Relaxed structures from a DFT study of one Cs atom on free-standing monolayer h-BN with a single N vacancy

They can include metastable forms and reference structures, such as a clean host or a free molecule. Learned potentials proposed many of the starting structures, and made any amorphous part.

A slab (B36CsN35), relaxed in r2SCAN+rVV10:
72
Lattice="14.9964 0 0 -7.4982 12.9873 0 0 0 14" pbc="T T F"
B 7.595 11.706 5.431
N 1.136 2.056 5.498
B 2.403 2.804 5.547
N 2.449 4.282 5.532
B 6.269 9.454 5.527
N 6.304 10.929 5.491
B -0.037 2.872 5.648
N -0.026 4.325 5.622
N 4.959 4.31 5.647
B 1.221 5.043 5.556
B 3.708 5.028 5.568
N 1.237 6.493 5.596
N 3.732 6.489 5.556
N 6.228 6.495 5.604
B 2.489 7.223 5.586
B 4.988 7.235 5.562
B 7.478 7.229 5.636
N 2.502 8.671 5.644
N 5.011 8.696 5.552
N 7.49 8.678 5.584
B 3.758 9.408 5.631
B 0.93 0.49 5.676
N 3.675 2.131 5.746
B 4.94 2.863 5.743
B -1.269 5.049 5.729
B 6.215 5.045 5.67
N -1.262 6.494 5.741
N 8.724 6.496 5.736
B -0.01 7.217 5.693
B 1.251 9.388 5.747
B 8.732 9.399 5.706
N -6.251 10.84 5.721
N 3.776 10.849 5.745
N 7.466 4.324 5.774
N 12.481 4.326 5.833
B 8.721 5.05 5.792
B 11.228 5.048 5.838
N 11.229 6.493 5.814
B -2.513 7.214 5.802
B 9.977 7.219 5.784
N -0.003 8.662 5.765
N 9.98 8.662 5.805
N 1.256 10.831 5.843
B 5.046 11.584 5.758
N 7.478 0.001 5.935
B 3.64 0.688 5.905
B 6.203 0.711 5.916
B 8.744 0.718 5.942
N 6.203 2.156 5.852
N 8.725 2.163 5.932
B 7.464 2.878 5.851
B 9.982 2.882 5.941
B 12.49 2.88 5.93
N 9.975 4.327 5.871
N -2.508 8.654 5.853
B -3.762 9.374 5.875
B -1.256 9.379 5.851
N -1.257 10.822 5.923
B -5.014 11.527 5.915
B -0.004 11.544 5.905
B 2.518 11.553 5.854
N 10.016 0.006 5.954
B 11.291 0.718 6.015
N -1.247 2.167 5.955
N 11.242 2.165 6.017
N -3.759 10.81 5.961
B -2.518 11.536 5.962
N -5.124 12.955 6.01
N -2.561 12.98 5.959
N 12.574 0.009 6.06
B 13.87 0.728 6.218
Cs 1.234 1.608 8.569

A slab (B36CsN35), relaxed in r2SCAN+rVV10:
72
Lattice="14.9964 0 0 -7.4982 12.9873 0 0 0 14" pbc="T T F"
B 13.919 0.501 5.421
N -1.171 2.039 5.394
B 12.563 2.802 5.435
N 12.521 4.277 5.429
B 11.266 5.028 5.445
N 11.241 6.491 5.436
B 9.987 7.243 5.443
N 9.964 8.706 5.429
B 8.707 9.479 5.432
N -6.319 10.954 5.394
B 7.39 11.801 5.41
N 11.278 2.135 5.543
N 10.008 4.319 5.497
B -1.241 5.023 5.481
B 8.757 5.056 5.538
N -1.257 6.478 5.503
N 8.744 6.508 5.494
B -2.506 7.212 5.469
N -2.518 8.662 5.506
N 7.487 8.699 5.533
B -3.77 9.403 5.485
B 0.011 2.836 5.605
B 10.023 2.871 5.562
N 0.002 4.297 5.57
N 7.506 4.334 5.638
B -0.011 7.202 5.6
B 7.497 7.245 5.554
N -0.017 8.65 5.646
B -1.268 9.378 5.604
N -3.778 10.842 5.577
B -5.039 11.58 5.61
B 8.757 0.717 5.727
B 11.289 0.701 5.694
N 8.762 2.161 5.665
B 7.507 2.886 5.688
B 1.241 5.029 5.669
B 6.253 5.059 5.683
N 1.239 6.478 5.668
N 3.747 6.493 5.739
N 6.252 6.508 5.655
B 2.487 7.203 5.724
B 4.998 7.226 5.715
B 1.232 9.37 5.728
B 6.25 9.425 5.682
N -1.27 10.823 5.676
N 6.241 10.876 5.749
B -2.524 11.549 5.678
B -0.018 11.541 5.733
N 4.981 0.004 5.772
N 7.496 -0.001 5.75
B 6.24 0.722 5.763
N 6.252 2.167 5.77
B 4.997 2.886 5.809
N 2.493 4.314 5.763
N 5.002 4.332 5.764
B 3.744 5.044 5.755
N 2.484 8.647 5.762
N 4.999 8.675 5.755
B 3.733 9.369 5.789
N 1.231 10.816 5.768
N 3.723 10.808 5.832
B 2.482 11.537 5.796
B 4.968 11.527 5.773
N 2.515 12.98 5.768
N 5.043 12.955 5.761
N 2.459 0 5.91
B 3.721 0.72 5.857
N 1.229 2.133 5.904
N 3.745 2.163 5.893
B 2.483 2.865 5.852
B 1.188 0.69 6.154
Cs 6.508 12.401 8.606

A slab (B36CsN35), relaxed in r2SCAN+rVV10:
72
Lattice="14.9964 0 0 -7.4982 12.9873 0 0 0 14" pbc="T T F"
Cs 1.237 1.608 5.425
B 13.878 0.712 7.785
N 5.083 12.978 7.934
B 8.748 0.699 8.037
B 11.296 0.7 7.977
N 11.246 2.147 7.983
N -3.757 10.79 8.031
B -2.516 11.516 8.02
N -5.126 12.935 7.973
N -2.56 12.961 8.015
N -0.018 12.969 8.038
N 2.522 12.975 8.028
B 3.64 0.668 8.074
B 6.205 0.692 8.058
N 6.205 2.137 8.126
N 8.728 2.144 8.054
N 13.754 2.149 8.053
B 7.467 2.859 8.135
B 9.986 2.862 8.056
B 12.494 2.862 8.078
N 9.978 4.307 8.136
B -3.759 9.355 8.128
B -1.253 9.36 8.143
N -1.254 10.803 8.059
N 1.259 10.812 8.137
B -5.012 11.508 8.079
B -0.001 11.525 8.072
B 2.522 11.533 8.128
N 3.677 2.112 8.236
B 4.943 2.843 8.241
N 7.469 4.304 8.222
N 12.485 4.307 8.182
B 8.725 5.03 8.214
B 11.232 5.029 8.175
N 11.233 6.473 8.202
B -2.51 7.195 8.209
B 9.981 7.199 8.23
N -2.505 8.636 8.15
N 0 8.643 8.231
N 9.984 8.642 8.206
B 1.255 9.369 8.242
N 3.78 10.83 8.244
B 5.051 11.566 8.235
B 0.926 0.472 8.311
N 4.962 4.29 8.346
B -1.266 5.031 8.286
B 6.218 5.025 8.327
N -1.259 6.476 8.271
N 8.728 6.476 8.276
B -0.007 7.199 8.312
N 2.506 8.653 8.349
B 8.736 9.379 8.304
N -6.247 10.819 8.287
B 2.406 2.784 8.446
B -0.033 2.854 8.357
N -0.023 4.307 8.389
B 1.225 5.024 8.449
B 3.711 5.009 8.429
N 1.24 6.475 8.407
N 3.735 6.47 8.443
N 6.231 6.475 8.399
B 2.492 7.205 8.413
B 4.991 7.216 8.438
B 7.481 7.208 8.373
N 5.014 8.676 8.447
N 7.493 8.658 8.426
B 3.762 9.389 8.363
N 1.14 2.037 8.499
N 2.452 4.263 8.466
B 6.273 9.434 8.476
N 6.307 10.909 8.509
B 7.598 11.683 8.575

A slab (B36CsN35), relaxed in r2SCAN+rVV10:
72
Lattice="14.9964 0 0 -7.4982 12.9873 0 0 0 14" pbc="T T F"
Cs 12.973 0.256 5.428
B 7.426 11.651 7.782
N 8.699 10.888 7.933
N -1.158 2.071 7.974
N -2.462 4.28 8.02
N 0.016 4.328 8.032
B -1.233 5.039 8.023
N -3.74 6.476 8.044
B 10.002 7.215 8.041
N 7.499 8.655 7.982
N 9.982 8.673 8.032
B 8.727 9.422 7.977
B 12.582 2.808 8.078
B 0.022 2.882 8.08
N 10.028 4.295 8.131
B 1.261 5.044 8.125
B 8.771 5.026 8.138
B 11.279 5.018 8.063
N -1.246 6.489 8.061
N 1.257 6.489 8.147
N 6.261 6.477 8.132
N 8.76 6.476 8.056
B -2.498 7.214 8.076
B 0.003 7.211 8.142
B 7.509 7.206 8.055
N -2.51 8.661 8.141
B -3.766 9.393 8.132
B 6.256 9.378 8.076
N 6.244 10.826 8.053
N 11.313 2.118 8.24
B 10.047 2.848 8.244
N 2.505 4.314 8.201
N 7.519 4.305 8.222
B 3.756 5.033 8.224
B 6.262 5.03 8.21
N 3.758 6.48 8.194
B 2.507 7.205 8.203
B 5.01 7.201 8.169
N 5.009 8.648 8.176
N -0.002 8.655 8.23
B -1.259 9.378 8.244
N -3.786 10.835 8.246
B -5.059 11.567 8.235
B 14.107 0.558 8.311
N 8.784 2.141 8.347
N 1.236 2.156 8.286
B 2.49 2.865 8.301
B 7.52 2.861 8.326
N 5.009 4.309 8.271
N 2.505 8.648 8.265
B 1.252 9.371 8.309
B 3.759 9.365 8.28
B 6.236 0.704 8.437
B 8.788 0.698 8.43
B 11.366 0.681 8.448
N 3.736 2.149 8.421
N 6.258 2.148 8.396
B 4.997 2.864 8.369
N -1.264 10.82 8.35
N 1.255 10.813 8.406
N 3.764 10.803 8.386
B -2.53 11.54 8.363
B -0.003 11.532 8.412
B 2.519 11.525 8.448
B 5.028 11.521 8.358
N -2.538 12.98 8.447
N 0.012 12.976 8.443
B 3.674 0.704 8.474
N 5.149 12.945 8.499
N -5.119 12.984 8.508
N 2.565 12.969 8.467
B 1.063 0.727 8.573

A slab (B36CsN35), relaxed in r2SCAN+rVV10:
72
Lattice="14.9964 0 0 -7.4982 12.9873 0 0 0 14" pbc="T T F"
B 1.018 0.781 5.427
N 10.018 0.036 5.534
N 12.603 0.013 5.499
N 2.335 0.051 5.493
B 3.629 0.758 5.527
N 4.915 0.048 5.555
N 7.466 0.044 5.559
B 11.322 0.736 5.553
B 6.192 0.758 5.564
B 8.743 0.753 5.573
N 3.692 2.204 5.577
N 6.213 2.202 5.605
B 4.953 2.918 5.63
N 1.211 10.868 5.593
N 3.72 10.858 5.611
B -2.574 11.594 5.639
B -0.047 11.587 5.588
B 2.475 11.58 5.552
B 4.983 11.575 5.641
B 14.063 0.613 5.686
N 1.191 2.211 5.713
N 8.739 2.196 5.657
B 2.445 2.92 5.697
B 7.475 2.916 5.676
N 4.964 4.364 5.727
N 2.46 8.703 5.73
B 1.207 9.425 5.689
B 3.715 9.42 5.716
N -1.308 10.875 5.651
N 11.268 2.172 5.763
B 10.003 2.903 5.76
N 2.46 4.369 5.794
N 7.474 4.36 5.78
B 3.712 5.088 5.771
B 6.218 5.084 5.789
N 1.212 6.544 5.849
N 3.714 6.535 5.8
B 2.462 7.26 5.792
B 4.965 7.256 5.826
N -0.047 8.71 5.769
N 4.964 8.702 5.819
B -1.303 9.433 5.757
N -3.831 10.889 5.757
B -5.103 11.622 5.767
B -0.022 2.937 5.917
B 12.537 2.863 5.922
N 9.983 4.349 5.873
B 1.216 5.098 5.871
B 8.727 5.081 5.865
B 11.234 5.072 5.939
N -1.29 6.544 5.938
N 6.217 6.531 5.866
N 8.715 6.53 5.946
B -2.542 7.268 5.925
B -0.041 7.266 5.856
B 7.465 7.261 5.944
N -2.554 8.716 5.861
B -3.811 9.448 5.871
B 6.211 9.433 5.923
N 6.199 10.88 5.948
N -1.202 2.126 6.022
N 12.49 4.335 5.98
N -0.029 4.383 5.965
B -1.278 5.094 5.975
N 11.212 6.531 5.96
B 9.957 7.27 5.962
N 7.454 8.71 6.018
N 9.938 8.727 5.972
B 8.683 9.476 6.025
N 8.655 10.943 6.069
B 7.382 11.706 6.218
Cs 12.932 0.313 8.572

A slab (B36CsN35), relaxed in r2SCAN+rVV10:
72
Lattice="14.9964 0 0 -7.4982 12.9873 0 0 0 14" pbc="T T F"
B 7.373 11.734 5.426
N -1.166 2.084 5.499
N -2.478 4.311 5.533
B 8.698 9.483 5.523
N 8.664 10.958 5.49
B 12.565 2.832 5.551
B 0.007 2.901 5.642
N -0.003 4.354 5.612
B -1.25 5.072 5.552
B 11.26 5.057 5.57
N -3.761 6.518 5.556
N -1.266 6.522 5.593
N 8.74 6.523 5.599
B -2.518 7.252 5.587
B 7.489 7.257 5.624
B 9.98 7.264 5.56
N -2.531 8.7 5.649
N 7.478 8.706 5.572
N 9.957 8.724 5.552
B -3.788 9.437 5.636
B 14.04 0.519 5.682
N 10.009 4.339 5.65
B 1.24 5.078 5.715
B 8.753 5.074 5.669
N 1.234 6.523 5.728
N 6.243 6.524 5.72
B -0.019 7.247 5.687
B 6.235 9.428 5.693
N 6.221 10.868 5.711
N 11.293 2.16 5.756
B 10.028 2.891 5.752
N 2.486 4.355 5.817
N 7.501 4.353 5.772
B 3.739 5.077 5.822
B 6.246 5.078 5.782
N 3.738 6.521 5.795
B 2.484 7.243 5.788
B 4.99 7.247 5.766
N -0.026 8.691 5.766
N 2.479 8.683 5.845
N 4.987 8.69 5.789
B -1.28 9.417 5.754
N -3.805 10.878 5.753
B -5.076 11.614 5.763
B 8.765 0.74 5.931
B 11.329 0.716 5.916
N 1.218 2.196 5.947
N 6.243 2.192 5.938
N 8.765 2.185 5.865
B 2.477 2.909 5.92
B 4.985 2.91 5.938
B 7.504 2.907 5.857
N 4.993 4.356 5.859
B 1.227 9.408 5.852
B 3.733 9.402 5.867
N -1.285 10.859 5.856
N 1.228 10.851 5.932
B -2.547 11.581 5.865
B -0.025 11.573 5.919
B 4.985 11.556 5.913
N 4.952 0.035 5.964
N 7.49 0.03 5.951
N 10.031 0.021 5.974
B 3.676 0.748 6.018
B 6.223 0.747 5.954
N 3.725 2.194 6.013
N 3.73 10.838 5.961
B 2.49 11.564 5.97
N 5.097 12.983 6.017
N 2.392 0.039 6.064
B 1.095 0.759 6.216
Cs 13.736 1.639 8.574

A slab (B36CsN35), relaxed in r2SCAN+rVV10:
72
Lattice="14.9964 0 0 -7.4982 12.9873 0 0 0 14" pbc="T T F"
B 1.067 0.49 5.402
N 1.153 2.027 5.394
B 2.416 2.791 5.431
N 2.456 4.266 5.431
B 3.712 5.017 5.445
N 3.736 6.479 5.437
B 4.99 7.232 5.447
N 5.013 8.694 5.43
B 6.27 9.469 5.438
N 6.298 10.943 5.396
B 7.582 11.798 5.43
N 3.701 2.124 5.53
N 4.97 4.308 5.495
B 1.221 5.01 5.488
B 6.221 5.046 5.541
N 1.237 6.465 5.509
N 6.234 6.498 5.502
B 2.486 7.2 5.47
N 2.497 8.649 5.502
B 3.75 9.39 5.48
B -0.03 2.821 5.614
B 4.956 2.86 5.553
N -0.021 4.283 5.582
N 7.472 4.323 5.642
B -0.009 7.189 5.607
B 7.48 7.235 5.569
N -0.004 8.637 5.646
N 7.49 8.69 5.55
B 1.248 9.366 5.598
N 3.756 10.83 5.567
B 5.017 11.567 5.603
B 3.692 0.69 5.675
B 6.221 0.705 5.711
N 6.216 2.15 5.654
B 7.471 2.876 5.684
B -1.26 5.015 5.685
B 8.724 5.048 5.695
N -1.259 6.465 5.681
N 8.725 6.498 5.673
B -2.507 7.191 5.74
B 9.978 7.216 5.735
B -1.252 9.358 5.729
B 8.725 9.417 5.703
N 1.249 10.811 5.664
B -0.002 11.529 5.72
B 2.503 11.537 5.665
N -5.058 12.944 5.74
N -0.017 12.975 5.736
B 8.737 0.71 5.752
N 8.725 2.156 5.765
B 9.98 2.874 5.813
N 9.975 4.321 5.777
N 12.484 4.301 5.78
B 11.233 5.032 5.772
N 11.23 6.481 5.758
N -2.503 8.635 5.772
N 9.977 8.666 5.775
B -3.753 9.358 5.8
N -3.742 10.797 5.832
N -1.251 10.804 5.759
N -6.263 10.869 5.77
B -4.988 11.516 5.773
B -2.501 11.525 5.785
N -2.532 12.968 5.75
N 2.496 12.979 5.76
B 11.254 0.707 5.851
N 13.749 2.116 5.916
N 11.232 2.15 5.896
B 12.495 2.851 5.863
N 5.016 12.974 5.902
B 13.785 0.669 6.155
Cs -6.489 12.45 8.606
